Relaxed surfaces of KDyS2 (R-3m)

Miller indices refer to the conventional cell with roughly a = 4.0 Å, c = 21.9 Å. A slab's termination, or an adsorbate's site, needn't be the most stable one. Unless it was free, the lattice is the bulk crystal's, which may come from another functional.

A (10-14) slab (5 Dy, 5 K and 10 S atoms), relaxed in r2SCAN+rVV10:
20
Lattice="4.0159 0 0 0 8.6193 0 0 0 27.6452" pbc="T T F"
K 2.008 2.972 7.762
S 0 5.468 7.78
S 0 0.495 8.128
Dy 2.008 7.204 8.172
S 2.008 7.319 10.791
Dy 0 0.614 10.871
K 0 4.855 10.884
S 2.008 2.455 11.051
S 0 0.572 13.63
Dy 2.008 2.439 13.823
K 2.008 6.748 13.823
S 0 4.306 14.015
S 2.008 2.422 16.594
K 0 0.022 16.762
Dy 0 4.263 16.775
S 2.008 6.177 16.854
S 0 4.382 19.517
Dy 2.008 6.293 19.473
K 2.008 1.905 19.883
S 0 8.028 19.865

A (10-17) slab (14 Dy, 14 K and 28 S atoms), relaxed in r2SCAN+rVV10:
56
Lattice="8.0319 0 0 -2.008 10.8923 0 0 0 31.7991" pbc="T T F"
K 6.023 10.5 7.737
S -0.016 8.46 8.638
S 4.032 8.46 8.639
Dy 2.006 6.697 9.179
Dy 6.026 6.665 9.23
S 0.01 4.876 9.266
S 4.006 4.898 9.279
K 2.045 2.624 10.049
K 5.986 2.623 10.045
S -0.001 0.322 10.835
S 4.017 0.316 10.91
Dy 0.015 9.382 11.211
Dy 4.001 9.38 11.211
S 2.006 7.513 11.674
S 6.026 7.522 11.706
K 0.004 5.175 12.45
K 4.012 5.181 12.454
S 2.007 2.895 13.239
S 6.024 2.896 13.235
Dy -0.001 1.049 13.547
Dy 4.016 1.039 13.553
S -0.009 10.086 13.876
S 4.025 10.085 13.879
K 2.006 7.794 14.776
K 6.026 7.794 14.785
S 0.002 5.482 15.598
S 4.014 5.48 15.584
Dy 2.01 3.621 15.901
Dy 6.022 3.624 15.898
S -0.002 1.764 16.201
S 4.017 1.766 16.215
K -0.002 10.343 17.014
K 4.018 10.344 17.024
S 1.999 8.053 17.92
S 6.033 8.052 17.923
Dy 4.015 6.206 18.246
Dy 0.001 6.197 18.252
S 2.008 4.349 18.564
S 6.024 4.351 18.561
K -0.004 2.071 19.349
K 4.02 2.064 19.346
S -0.002 10.616 20.093
S 4.018 10.625 20.125
Dy 2.023 8.758 20.588
Dy 6.009 8.756 20.589
S 4.015 6.929 20.89
S 0.001 6.923 20.964
K 5.987 4.622 21.75
K 2.046 4.623 21.754
S 4.026 2.348 22.52
S -0.01 2.37 22.533
Dy 6.026 0.549 22.62
Dy 2.006 0.581 22.569
S 1.992 9.678 23.16
S 6.04 9.678 23.161
K 0.001 7.638 24.062

A (0001) slab (4 Dy, 4 K and 8 S atoms), relaxed in r2SCAN+rVV10:
16
Lattice="4.0159 0 0 0 6.9558 0 0 0 30.0911" pbc="T T F"
K 0 0.021 8.1
S 0 2.315 9.937
S 2.008 5.8 9.908
Dy 2.008 1.181 11.425
Dy 0 4.612 11.391
S 2.008 3.493 12.891
S 0 6.938 12.891
K 0 2.311 15.047
K 2.008 5.804 15.044
S 2.008 1.177 17.2
S 0 4.622 17.2
Dy 2.008 3.503 18.701
Dy 0 6.934 18.667
S 0 2.315 20.183
S 2.008 5.8 20.154
K 2.008 1.138 21.992

A (10-14) slab (7 Dy, 7 K and 14 S atoms), relaxed in r2SCAN+rVV10 with the first 10 atoms held:
28
Lattice="4.0159 0 0 0 8.6193 0 0 0 33.5085" pbc="T T F"
Dy 2.008 2.439 13.823
K 2.008 6.748 13.823
S 0 4.313 14.002
S 2.008 2.436 16.575
K 0 0 16.754
Dy 0 4.31 16.754
S 2.008 6.184 16.933
S 0 4.307 19.507
K 2.008 1.871 19.686
Dy 2.008 6.181 19.686
K 2.008 2.972 7.762
S 0 5.468 7.78
S 0 0.495 8.128
Dy 2.008 7.204 8.172
S 2.008 7.319 10.791
Dy 0 0.614 10.871
K 0 4.855 10.884
S 2.008 2.455 11.051
S 0 0.572 13.63
S 0 8.048 19.878
S 2.008 6.165 22.458
K 0 3.765 22.625
Dy 0 8.005 22.638
S 2.008 1.3 22.717
Dy 2.008 1.415 25.337
S 0 8.124 25.381
S 0 3.151 25.729
K 2.008 5.647 25.746
